Relaxed crystal structures

PbSnPo2 (R-3m), relaxed in r2SCAN+rVV10:
{"group": "R-3m", "cell": {"a": 4.626, "c": 22.701}, "sites": [["Pb", "3a", 0, 0, 0], ["Sn", "3b", 0, 0, 0.5], ["Po", "6c", 0, 0, 0.2476]]}

Pb2PoS (R-3m), relaxed in r2SCAN+rVV10:
{"group": "R-3m", "cell": {"a": 4.443, "c": 21.683}, "sites": [["S", "3a", 0, 0, 0], ["Po", "3b", 0, 0, 0.5], ["Pb", "6c", 0, 0, 0.2608]]}

PbF (R-3m), relaxed in r2SCAN+rVV10:
{"group": "R-3m", "cell": {"a": 5.216, "c": 4.961}, "sites": [["Pb", "3b", 0, 0, 0.5], ["F", "3a", 0, 0, 0]]}

Pb2AsI (R-3m), relaxed in r2SCAN+rVV10:
{"group": "R-3m", "cell": {"a": 4.4, "c": 23.322}, "sites": [["As", "3a", 0, 0, 0], ["I", "3b", 0, 0, 0.5], ["Pb", "6c", 0, 0, 0.2672]]}

Pb2SbBr (R-3m), relaxed in r2SCAN+rVV10:
{"group": "R-3m", "cell": {"a": 4.554, "c": 22.084}, "sites": [["Sb", "3a", 0, 0, 0], ["Br", "3b", 0, 0, 0.5], ["Pb", "6c", 0, 0, 0.2577]]}

Pb2SbF (R-3m), relaxed in r2SCAN+rVV10:
{"group": "R-3m", "cell": {"a": 4.395, "c": 18.228}, "sites": [["Sb", "3a", 0, 0, 0], ["F", "3b", 0, 0, 0.5], ["Pb", "6c", 0, 0, 0.2368]]}

Pb2SbBr (R-3m), relaxed in HSEsol:
{"group": "R-3m", "cell": {"a": 4.519, "c": 21.958}, "sites": [["Sb", "3a", 0, 0, 0], ["Br", "3b", 0, 0, 0.5], ["Pb", "6c", 0, 0, 0.2579]]}

PdPb2Se (R-3m), relaxed in r2SCAN+rVV10:
{"group": "R-3m", "cell": {"a": 3.989, "c": 21.454}, "sites": [["Pd", "3a", 0, 0, 0], ["Se", "3b", 0, 0, 0.5], ["Pb", "6c", 0, 0, 0.2576]]}
